Relaxed crystal structures

FeB (I41/amd), relaxed in PBE:
{"group": "I4_1/amd", "origin": 2, "cell": {"a": 2.926, "c": 14.964}, "sites": [["Fe", "8e", 0, 0.25, 0.0709], ["B", "8e", 0, 0.25, 0.2152]]}

CoB (I41/amd), relaxed in PBE:
{"group": "I4_1/amd", "origin": 2, "cell": {"a": 2.948, "c": 14.4}, "sites": [["Co", "8e", 0, 0.25, 0.07], ["B", "8e", 0, 0.25, 0.2135]]}

NiB (I41/amd), relaxed in PBE:
{"group": "I4_1/amd", "origin": 2, "cell": {"a": 2.963, "c": 14.771}, "sites": [["Ni", "8e", 0, 0.25, 0.0737], ["B", "8e", 0, 0.25, 0.2163]]}

CoNiB2 (I41md), relaxed in PBE:
{"group": "I4_1md", "cell": {"a": 2.971, "c": 14.401}, "sites": [["Co", "4a", 0, 0, 0.0718], ["Ni", "4a", 0, 0, 0.6791], ["B", "4a", 0, 0, 0.2167], ["B", "4a", 0, 0, 0.5365]]}

TaB (I41/amd), relaxed in PBE:
{"group": "I4_1/amd", "origin": 2, "cell": {"a": 3.225, "c": 17.48}, "sites": [["Ta", "8e", 0, 0.25, 0.073], ["B", "8e", 0, 0.25, 0.2199]]}

WSi (I41/amd), relaxed in PBE:
{"group": "I4_1/amd", "origin": 2, "cell": {"a": 3.135, "c": 25.945}, "sites": [["W", "8e", 0, 0.25, 0.0944], ["Si", "8e", 0, 0.25, 0.2079]]}

VSi (I41/amd), relaxed in PBE:
{"group": "I4_1/amd", "origin": 2, "cell": {"a": 3.444, "c": 18}, "sites": [["V", "8e", 0, 0.25, 0.0689], ["Si", "8e", 0, 0.25, 0.2055]]}
